Relaxed surfaces of Sm3Ni3Sb4 (I-43d)

Miller indices refer to the conventional cell with roughly a = 9.6 Å. A slab's termination, or an adsorbate's site, needn't be the most stable one. Unless it was free, the lattice is the bulk crystal's, which may come from another functional.

A (110) slab (12 Ni, 16 Sb and 12 Sm atoms), relaxed in r2SCAN:
40
Lattice="8.2794 0 0 -2.7598 7.8059 0 0 0 28.9802" pbc="T T F"
Sb 5.025 3.398 8.08
Sb 0.918 1.415 8.584
Ni -0.861 3.209 8.769
Sm 1.916 4.358 8.821
Ni 3.311 1.95 9.35
Sm -2.008 6.048 9.488
Sb 1.024 7.206 9.92
Sm 6.151 1.442 10.43
Ni 3.444 6.286 10.491
Sb 4.069 3.877 11.053
Sb -0.14 3.878 11.153
Sm 2.162 1.433 11.93
Ni -0.655 6.337 11.913
Sb 5.191 7.265 12.131
Ni -0.634 1.95 12.839
Sm 2.092 5.838 12.768
Sb 5.155 1.376 13.542
Sm 6.232 4.387 13.629
Ni 3.479 3.374 13.692
Sb 1.041 3.032 14.489
Sb -0.338 6.935 14.491
Ni 2.099 7.277 15.289
Sm 7.612 0.484 15.352
Sb 3.775 5.279 15.438
Ni -2.014 5.853 16.141
Sm 3.472 1.935 16.212
Sb 6.571 3.362 16.849
Ni 0.725 2.434 17.067
Sm 0.782 5.336 17.05
Sb -1.52 7.781 17.827
Sb 2.69 7.78 17.927
Ni 4.824 2.383 18.489
Sm 4.771 5.345 18.55
Sb 2.404 3.303 19.06
Sm -0.628 2.145 19.492
Ni 1.931 5.853 19.631
Sm 3.296 0.455 20.16
Ni -2.241 7.111 20.211
Sb -0.461 5.318 20.396
Sb 3.645 7.301 20.9

A (110) slab (12 Ni, 16 Sb and 12 Sm atoms), relaxed in r2SCAN with the first 15 atoms held:
40
Lattice="8.2794 0 0 -2.7598 7.8059 0 0 0 28.251" pbc="T T F"
Sb -0.392 5.3 11.839
Sm 3.45 0.488 11.955
Ni -2.07 7.318 11.955
Sb 5.127 3.061 12.8
Sb 3.747 6.964 12.8
Ni -0.69 3.415 13.645
Sm 2.07 4.391 13.645
Sb 0.988 1.397 13.761
Ni 3.45 1.951 14.49
Sm -2.07 5.854 14.49
Sb 0.988 7.251 15.219
Sm 6.21 1.464 15.335
Ni 3.45 6.342 15.335
Sb -0.203 3.903 16.18
Sb 3.937 3.903 16.18
Sm 3.462 1.773 7.981
Ni 6.186 5.718 7.979
Sb 6.417 3.208 8.171
Ni 0.623 2.547 8.752
Sm 0.373 5.432 8.869
Sb 0.985 0.061 9.213
Sb 2.58 7.648 9.376
Ni 4.788 2.344 10.157
Sb 2.382 3.385 10.346
Sm 4.945 5.29 10.359
Sm 7.547 1.966 11.089
Ni 2.114 5.824 11.122
Sm 2.033 1.491 16.978
Ni -0.724 6.381 17.044
Sb 5.1 7.24 17.117
Sm 1.978 5.78 17.831
Ni 7.483 1.933 17.894
Sm 6.178 4.469 18.626
Sb 5.088 1.498 18.749
Ni 3.391 3.444 18.819
Sb 0.978 3.003 19.557
Sb -0.349 6.968 19.592
Ni 2.091 7.229 20.093
Sm 7.828 0.349 20.162
Sb 3.745 5.39 20.431

A (211) slab (18 Ni, 24 Sb and 18 Sm atoms), relaxed in r2SCAN with the first 20 atoms held:
60
Lattice="8.2794 0 0 0 13.5202 0 0 0 26.26" pbc="T T F"
Sb 7.887 0.961 11.633
Sb 3.747 5.799 11.633
Sm 4.83 2.535 11.7
Sm 0.69 4.225 11.7
Ni 2.07 1.69 12.188
Ni 6.21 5.07 12.188
Sm 2.07 8.45 12.188
Sm 6.21 11.83 12.188
Ni 7.589 9.295 12.676
Ni 3.45 10.985 12.676
Sb 3.747 0 13.297
Sb 7.887 6.76 13.297
Sb 5.127 9.179 13.584
Sb 0.988 11.101 13.584
Ni 6.21 0.845 13.651
Ni 2.07 5.915 13.651
Sb 2.557 3.38 14.139
Sb 6.696 3.38 14.139
Sm 0.69 0.845 14.627
Sm 4.83 5.915 14.627
Sb 5.045 7.883 7.647
Sb 0.906 12.398 7.647
Sm 2.044 9.443 7.994
Sm 6.183 10.838 7.994
Ni 7.449 8.359 8.491
Ni 3.309 11.922 8.491
Sm 7.818 1.601 8.559
Sm 3.678 5.159 8.559
Ni 4.915 2.48 9.033
Ni 0.775 4.28 9.033
Sb 5.148 0.017 9.067
Sb 1.008 6.743 9.067
Sb 2.427 2.443 9.61
Sb 6.566 4.317 9.61
Ni 3.354 7.641 9.738
Ni 7.494 12.639 9.738
Sb 4.039 10.142 10.281
Sb 8.179 10.138 10.281
Sm 6.164 7.66 10.75
Sm 2.025 12.62 10.75
Sb 2.372 7.731 15.456
Sb 6.512 12.549 15.456
Sm 7.541 9.305 15.588
Sm 3.402 10.975 15.588
Sm 4.709 1.685 15.977
Sm 0.569 5.075 15.977
Ni 4.803 8.445 16.192
Ni 0.663 11.836 16.192
Ni 1.897 2.53 16.676
Ni 6.037 4.231 16.676
Sb 2.365 0 17.345
Sb 6.505 6.76 17.345
Ni 0.64 7.759 17.309
Ni 4.78 12.521 17.309
Sb 7.756 2.467 17.461
Sb 3.616 4.293 17.461
Sb 0.964 10.119 18.206
Sb 5.104 10.162 18.206
Sm 3.446 7.505 18.293
Sm 7.586 12.775 18.293

A (100) slab (18 Ni, 24 Sb and 18 Sm atoms), relaxed in r2SCAN with the first 24 atoms held:
60
Lattice="9.5602 0 0 0 9.5602 0 0 0 29.2847" pbc="T T F"
Sb 0.679 0.679 11.994
Sb 8.881 4.101 11.994
Ni 4.78 2.39 12.51
Sm 0 7.17 12.51
Sb 3.069 6.491 13.026
Sb 6.491 7.85 13.026
Sm 3.585 0 13.705
Ni 8.365 0 13.705
Ni 1.195 4.78 13.705
Sm 5.975 4.78 13.705
Sb 6.491 1.711 14.385
Sb 3.069 3.069 14.385
Sm 0 2.39 14.9
Ni 4.78 7.17 14.9
Sb 8.881 5.46 15.416
Sb 0.679 8.881 15.416
Ni 2.39 1.195 16.095
Ni 7.17 3.585 16.095
Sm 2.39 5.975 16.095
Sm 7.17 8.365 16.095
Sb 5.46 5.46 16.775
Sb 4.101 8.881 16.775
Sm 4.78 2.39 17.29
Ni 0 7.17 17.29
Ni 0 7.17 8.011
Sm 4.78 2.39 8.128
Sb 7.793 1.776 8.23
Sb 1.767 3.004 8.23
Sm 0.944 0.037 8.973
Sm 8.617 4.743 8.973
Ni 6.089 0.096 9.152
Ni 3.471 4.684 9.152
Sb 1.878 6.579 9.442
Sb 7.682 7.761 9.442
Ni 0 2.39 10.109
Sm 4.78 7.17 10.426
Sb 4.036 0.644 10.584
Sb 5.524 4.136 10.584
Ni 7.243 5.948 11.248
Ni 2.317 8.392 11.248
Sm 7.177 1.192 11.341
Sm 2.383 3.588 11.341
Sb 7.884 1.686 17.742
Sb 1.676 3.094 17.742
Sm 8.267 4.81 18.385
Sm 1.293 9.53 18.385
Ni 6.013 0.066 18.571
Ni 3.547 4.714 18.571
Sb 1.661 6.374 19.345
Sb 7.899 7.966 19.345
Sm 4.78 7.17 19.392
Ni 0 2.39 19.677
Sb 4.21 0.482 20.406
Sb 5.35 4.298 20.406
Ni 7.338 5.782 20.628
Ni 2.222 8.558 20.628
Sm 7.025 1.72 20.729
Sm 2.535 3.06 20.729
Sb 0.076 0.176 21.259
Sb 9.485 4.604 21.259

A (310) slab (24 Ni, 32 Sb and 24 Sm atoms), relaxed in r2SCAN with the first 36 atoms held:
80
Lattice="9.5602 0 0 -4.7801 15.1161 0 0 0 28.4122" pbc="T T F"
Sb 5.46 5.187 11.613
Sb 1.711 2.594 11.835
Sb -0.679 10.152 11.835
Ni 1.195 8.314 11.939
Sm 5.975 8.314 11.939
Sb -0.679 6.476 12.042
Sb 1.711 14.034 12.042
Sm 4.78 1.89 12.317
Sm 2.39 5.669 12.317
Sb 5.46 11.441 12.265
Ni 2.39 0.378 13.072
Sb 7.85 2.164 13.124
Ni 0 4.157 13.072
Sm -1.195 12.849 13.45
Ni 3.585 12.849 13.45
Ni 4.78 6.424 13.828
Sb 3.069 8.417 13.776
Ni -2.39 10.203 13.828
Sm 7.17 4.913 14.584
Sm 0 8.692 14.584
Sb -4.101 14.257 14.636
Sb 4.101 4.105 14.858
Sb 1.711 11.663 14.858
Sm 1.195 2.267 14.962
Ni 5.975 2.267 14.962
Sb 4.101 0.43 15.065
Sb 6.491 7.988 15.065
Sb 0.679 5.394 15.288
Sm 4.78 10.959 15.34
Sm 2.39 14.738 15.34
Ni 2.39 9.448 16.096
Sb -1.711 11.234 16.147
Ni 0 13.227 16.096
Ni -1.195 6.802 16.474
Sm 3.585 6.802 16.474
Sb 7.85 2.371 16.8
Sb 7.222 4.668 7.829
Ni -0.152 3.438 8.059
Sb 8.846 1.031 8.619
Sm 4.62 5.992 8.743
Sb 1.74 4.868 8.776
Sm 2.341 1.821 8.857
Sb 6.656 8.606 8.864
Sb 4.017 12.316 8.956
Sm 1.489 14.362 9.03
Sb 5.475 2.435 9.133
Ni -3.896 14.206 9.147
Sm 0.074 7.484 9.265
Sm -2.488 11.604 9.572
Ni 7.175 6.322 9.987
Ni 4.757 10.101 10.009
Sb 2.983 8.304 10.105
Ni 3.593 3.819 10.35
Sm -1.102 3.701 10.509
Sb -1.66 14.448 10.554
Ni 7.137 1.116 10.728
Ni -0.035 12.527 10.979
Sm 4.789 14.769 11.562
Sm 2.388 10.968 11.658
Ni -0.079 0.43 16.911
Ni 2.377 4.257 16.908
Sm -2.502 14.138 17.271
Sm 4.731 2.651 17.531
Ni 5.74 11.405 17.75
Sb 0.707 8.138 17.767
Sm 1.484 11.299 17.927
Sm -2.404 8.748 18.031
Sb 1.736 2.11 18.229
Sm -0.113 4.775 18.192
Sb 6.498 5.641 18.236
Sb 4.104 9.505 18.21
Sb 4.146 13.326 18.218
Sb 0.226 14.054 18.585
Ni 4.643 7.148 18.885
Ni 6.935 3.225 19.038
Sb 2.497 5.911 19.19
Ni 3.656 0.885 19.264
Sm 8.769 1.085 19.544
Ni 2.345 14.157 19.693
Sb 5.843 1.306 20.4

A (321) slab (24 Ni, 32 Sb and 24 Sm atoms), relaxed in r2SCAN with the first 36 atoms held:
80
Lattice="8.2794 0 0 -2.7598 20.6525 0 0 0 26.6385" pbc="T T F"
Sm 4.83 0.369 11.243
Sm 6.21 5.532 11.243
Sb -0.203 8.113 11.243
Sb 3.937 8.113 11.243
Ni -0.69 10.695 11.243
Ni 0.69 15.858 11.243
Sm 0.69 2.028 11.563
Ni -0.69 20.099 11.563
Sb 3.747 3.587 11.794
Sb 2.368 13.913 11.794
Ni 6.21 2.766 12.201
Sm 2.07 10.511 12.201
Sb -1.772 15.8 12.158
Sb 0.988 18.23 12.333
Sm 2.07 6.085 12.84
Ni 3.45 18.993 12.84
Sb -0.392 12.112 13.435
Ni -0.69 6.823 13.479
Sm 6.21 9.404 13.479
Sb -0.392 4.216 13.61
Sb 2.557 0.738 13.798
Sb 6.696 0.738 13.798
Ni 2.07 3.319 13.798
Ni 3.45 8.482 13.798
Sm 4.83 13.645 13.798
Sm -2.07 18.809 13.798
Ni 2.07 12.723 14.118
Sm 0.69 15.305 14.118
Sb 5.127 6.537 14.35
Sb 3.747 16.863 14.35
Sb 0.988 8.424 14.713
Sm 4.83 3.135 14.756
Ni -2.07 16.043 14.756
Sb 3.747 10.854 14.888
Ni 6.21 11.617 15.395
Sm 2.07 19.362 15.395
Sm 4.933 20.583 8.132
Sb 5.057 6.326 8.268
Sb 2.426 18.744 8.297
Ni 4.927 0.591 8.634
Sm 3.643 3.458 8.696
Sb 5.546 15.48 8.714
Sm 1.98 7.869 8.886
Ni 4.73 17.858 8.906
Ni 0.733 2.504 8.956
Sb 0.938 10.911 9.033
Sm 3.291 13.037 9.013
Sb 2.385 0.541 9.073
Ni -0.811 6.713 9.165
Sm 6.115 9.223 9.152
Sb 0.99 4.957 9.418
Sb 6.524 2.466 9.493
Sm -0.523 17.877 9.625
Ni 3.409 10.271 9.802
Ni 3.341 5.759 10.251
Sm -0.566 13.458 10.376
Ni 4.901 14.173 10.906
Sb 5.146 19.454 10.943
Sb 5.195 11.616 10.986
Sm 3.499 16.751 11.044
Sm 0.539 2.049 15.933
Ni -0.901 19.989 16.127
Sb 2.42 4.658 16.235
Sm -0.706 6.2 16.24
Sm 0.829 11.351 16.214
Ni 2.022 16.439 16.156
Sb -0.35 17.423 16.288
Ni 5.978 1.172 16.466
Ni 4.836 5.244 16.525
Sb 2.713 14.006 16.463
Sm 3.689 8.112 16.6
Sb 5.996 13.908 16.573
Sb 3.531 1.017 17.013
Sb 6.589 9.594 16.968
Sb 4.95 19.923 16.951
Sm 4.935 16.742 17.119
Ni 0.548 8.501 17.177
Sb 6.454 3.501 17.506
Ni 0.485 4.475 17.832
Sb 1.573 6.674 18.516

A (111) slab (24 Ni, 32 Sb and 24 Sm atoms), relaxed in r2SCAN with the first 33 atoms held:
80
Lattice="13.5202 0 0 6.7601 11.7089 0 0 0 25.6061" pbc="T T F"
Sb 11.101 5.3 10.788
Sb 16.9 6.964 10.788
Sb 12.559 11.154 10.788
Sb 6.76 3.903 10.977
Ni 14.365 2.439 11.87
Sm 14.365 5.367 11.87
Sm 10.985 8.294 11.87
Ni 8.45 9.757 11.87
Sm 15.21 9.757 11.87
Ni 17.745 11.221 11.87
Sb 9.179 1.397 12.167
Sb 3.38 3.061 12.167
Sb 7.721 7.251 12.167
Sb 0 0 12.356
Sm 5.915 1.464 13.25
Sm 9.295 4.391 13.25
Sm 5.07 5.854 13.25
Ni 11.83 5.854 13.25
Ni 16.055 7.318 13.25
Ni 12.675 10.245 13.25
Sb 12.559 3.348 13.547
Sb 17.861 9.203 13.547
Sb 10.14 10.867 13.547
Sb 13.52 7.806 13.736
Sm 10.985 0.488 14.63
Sm 1.69 1.951 14.63
Ni 8.45 1.951 14.63
Ni 4.225 3.415 14.63
Ni 7.605 6.342 14.63
Sm 7.605 9.27 14.63
Sb 15.94 5.3 14.927
Sb 10.14 6.964 14.927
Sb 14.481 11.154 14.927
Sb 0 0 7.831
Sb 4.425 1.46 7.926
Sb 10.043 3.102 7.926
Sb 5.812 7.146 7.926
Ni 12.513 2.298 7.974
Sm 12.386 5.133 8.04
Sm 16.402 8.16 8.04
Ni 18.794 9.687 7.974
Sm 11.773 10.125 8.04
Ni 9.254 11.432 7.974
Sb 13.52 7.806 9.09
Sm 7.691 1.407 9.18
Sm 4.133 4.345 9.18
Ni 15.063 5.836 9.243
Sm 8.457 5.957 9.18
Ni 11.043 7.455 9.243
Ni 14.454 10.127 9.243
Sb 14.541 3.281 9.33
Sb 9.091 9.184 9.33
Sb 16.929 10.953 9.33
Sm 2.596 0.484 10.516
Ni 5.136 1.966 10.454
Sm 11.803 2.007 10.516
Ni 9.25 3.465 10.454
Ni 5.894 6.278 10.454
Sm 5.881 9.219 10.516
Sb 6.76 3.903 15.22
Sm 12.73 5.407 15.911
Sm 15.993 8.321 15.911
Sm 11.837 9.69 15.911
Ni 12.811 2.463 16.161
Ni 18.502 9.863 16.161
Ni 9.248 11.091 16.161
Sb 0 0 16.447
Sb 4.215 1.367 16.506
Sb 10.229 2.966 16.506
Sb 5.837 7.375 16.506
Sm 7.531 1.479 17.165
Sm 4.275 4.447 17.165
Sm 8.474 5.783 17.165
Ni 15.034 5.856 17.256
Ni 11.075 7.47 17.256
Ni 14.452 10.092 17.256
Sb 14.593 3.429 17.639
Sb 9.193 9.065 17.639
Sb 16.774 10.923 17.639
Sb 13.52 7.806 17.998

A (411) slab (30 Ni, 40 Sb and 30 Sm atoms), relaxed in r2SCAN with the first 42 atoms held:
100
Lattice="13.5202 0 0 -6.7601 14.3404 0 0 0 27.8921" pbc="T T F"
Ni 0.845 5.577 11.673
Sm -4.225 12.747 11.673
Sb 6.76 3.866 11.789
Ni 10.985 0 12.237
Sm 5.915 7.17 12.237
Sb 3.38 5.241 12.275
Sb 11.101 2.617 12.441
Sb 7.721 9.787 12.441
Ni -1.69 11.552 12.518
Sm 5.07 11.552 12.518
Ni 5.915 1.593 12.8
Sm -2.535 8.764 12.8
Sb 6.76 14.223 12.916
Sb 3.38 1.258 13.402
Sm 0.845 3.187 13.363
Ni 2.535 10.357 13.363
Sb -0.961 5.803 13.568
Sm 1.69 7.569 13.645
Ni 8.45 7.569 13.645
Sb 2.419 12.973 13.568
Sm 9.295 4.78 13.927
Ni 7.605 11.95 13.927
Sb 0 10.24 14.043
Ni 4.225 6.373 14.49
Sb -3.38 11.615 14.529
Sm -0.845 13.544 14.49
Sb 7.721 1.82 14.695
Sb 4.341 8.99 14.695
Ni -1.69 3.585 14.772
Sm 5.07 3.585 14.772
Sm 10.985 0.797 15.053
Ni -0.845 7.967 15.053
Sb 6.76 6.256 15.169
Ni 2.535 2.39 15.617
Sm 7.605 9.56 15.617
Sb -3.38 7.631 15.655
Sb 2.419 5.007 15.821
Sb 5.799 12.177 15.821
Sm -5.07 13.942 15.898
Ni 1.69 13.942 15.898
Ni 7.605 3.983 16.18
Sm 2.535 11.154 16.18
Ni 4.428 1.682 8.09
Sb 0.754 11.219 8.096
Sb 3.604 4.033 8.151
Sb 6.905 1.426 8.335
Sm -1.671 13.147 8.329
Sm 4.051 10.504 8.597
Sb 2.397 0.256 8.924
Sm 7.24 4.62 8.932
Sb 5.66 7.462 8.911
Ni -4.29 11.999 9.123
Sm 8.349 9.066 9.436
Ni 1.618 9.336 9.447
Sb 6.753 11.783 9.368
Ni 0.884 13.58 9.389
Sm 2.649 6.555 9.546
Sm 12.838 0.599 9.991
Sb 3.351 13.269 10.007
Sb 1.016 3.437 10.09
Sb -2.423 10.546 10.086
Ni 5.019 5.141 10.179
Ni -2.5 8.023 10.253
Sb -0.059 7.76 10.416
Ni 5.87 9.598 10.537
Sm 4.243 2.31 10.643
Sm -1.648 5.076 10.582
Sb 9.141 6.551 11.131
Sm 0.947 11.294 11.24
Ni 1.661 1.204 11.333
Ni 9.219 4.016 11.272
Sb 3.398 9.161 11.278
Sb -1.006 13.806 11.321
Sm 8.432 1.171 11.511
Sb -0.087 2.246 16.37
Sm -0.835 5.492 16.622
Sm -1.664 10.071 16.799
Ni -2.425 12.902 16.804
Sb 10.103 3.625 16.85
Ni 5.091 10.069 17.149
Ni 5.785 14.297 17.144
Sb 4.212 1.091 17.2
Sm 4.283 7.314 17.298
Sb 0.812 8.104 17.262
Sb 0.024 12.642 17.543
Ni 9.114 9.184 17.677
Sm 7.564 1.403 17.771
Sm 8.507 6.234 17.78
Ni 1.966 5.973 18.101
Sb 3.441 13.923 18.084
Ni 1.102 10.405 18.225
Sb -4.129 11.629 18.16
Sm 2.028 3.142 18.325
Sb 6.395 4.21 18.473
Sb 6.778 8.762 18.742
Sm 6.314 11.881 18.809
Ni 4.553 2.765 18.969
Sb 3.403 11.019 19.119
Ni 5.878 6.487 19.291
Sb 3.774 5.192 19.776
